Relaxed crystal structures

UNi3Al2 (P6/mmm), relaxed in r2SCAN:
{"group": "P6/mmm", "cell": {"a": 8.837, "c": 3.953}, "sites": [["U", "1a", 0, 0, 0], ["U", "2d", "1/3", "2/3", 0.5], ["Ni", "3f", 0.5, 0, 0], ["Ni", "6l", 0.1788, 0.3576, 0], ["Al", "6k", 0.3153, 0, 0.5]]}

UNi3Al2 (P6/mmm), no spin, relaxed in r2SCAN:
{"group": "P6/mmm", "cell": {"a": 8.741, "c": 3.925}, "sites": [["U", "1a", 0, 0, 0], ["U", "2d", "1/3", "2/3", 0.5], ["Ni", "3f", 0.5, 0, 0], ["Ni", "6l", 0.1788, 0.3576, 0], ["Al", "6k", 0.3138, 0, 0.5]]}

U2Ni3Si (P63/mmc), relaxed in r2SCAN:
{"group": "P6_3/mmc", "cell": {"a": 5.213, "c": 7.514}, "sites": [["U", "4f", "1/3", "2/3", 0.0719], ["Ni", "6h", 0.8323, 0.6646, 0.25], ["Si", "2a", 0, 0, 0]]}

U2Ni3Si (P63/mmc), relaxed in PBEsol:
{"group": "P6_3/mmc", "cell": {"a": 5.12, "c": 7.494}, "sites": [["U", "4f", "1/3", "2/3", 0.0728], ["Ni", "6h", 0.8305, 0.661, 0.25], ["Si", "2a", 0, 0, 0]]}

ThNi3Ir2 (Cmmm), relaxed in r2SCAN:
{"group": "Cmmm", "cell": {"a": 5.283, "b": 8.586, "c": 4.015}, "sites": [["Th", "2a", 0, 0, 0], ["Ni", "4i", 0, 0.3428, 0], ["Ni", "2c", 0.5, 0, 0.5], ["Ir", "4f", 0.25, 0.25, 0.5]]}

ThNi3Pd2 (Cmmm), relaxed in r2SCAN:
{"group": "Cmmm", "cell": {"a": 5.315, "b": 8.586, "c": 4.071}, "sites": [["Th", "2a", 0, 0, 0], ["Ni", "4i", 0, 0.352, 0], ["Ni", "2c", 0.5, 0, 0.5], ["Pd", "4f", 0.25, 0.25, 0.5]]}

ThNi3Pt2 (Amm2), relaxed in r2SCAN:
{"group": "Amm2", "cell": {"a": 4.166, "b": 4.92, "c": 9.211}, "sites": [["Th", "2a", 0, 0, 0], ["Pt", "2a", 0, 0, 0.317], ["Ni", "2a", 0, 0, 0.681], ["Pt", "2b", 0.5, 0, 0.5083], ["Ni", "4e", 0.5, 0.2578, 0.2529]]}

ThNi3Pt2 (P6/mmm), relaxed in r2SCAN:
{"group": "P6/mmm", "cell": {"a": 5.137, "c": 4.18}, "sites": [["Th", "1a", 0, 0, 0], ["Ni", "3g", 0.5, 0, 0.5], ["Pt", "2c", "1/3", "2/3", 0]]}

ThNi3Pt2 (P6/mmm), relaxed in r2SCAN:
{"group": "P6/mmm", "cell": {"a": 8.944, "c": 4.052}, "sites": [["Th", "1a", 0, 0, 0], ["Th", "2c", "1/3", "2/3", 0], ["Ni", "6j", 0.3451, 0, 0], ["Ni", "3g", 0.5, 0, 0.5], ["Pt", "6m", 0.1738, 0.3476, 0.5]]}

ThNi3Pt2 (R3m), relaxed in r2SCAN:
{"group": "R3m", "cell": {"a": 4.988, "c": 13.006}, "sites": [["Th", "3a", 0, 0, 0], ["Pt", "3a", 0, 0, 0.2219], ["Pt", "3a", 0, 0, 0.633], ["Ni", "9b", 0.4977, 0.5023, 0.1341]]}
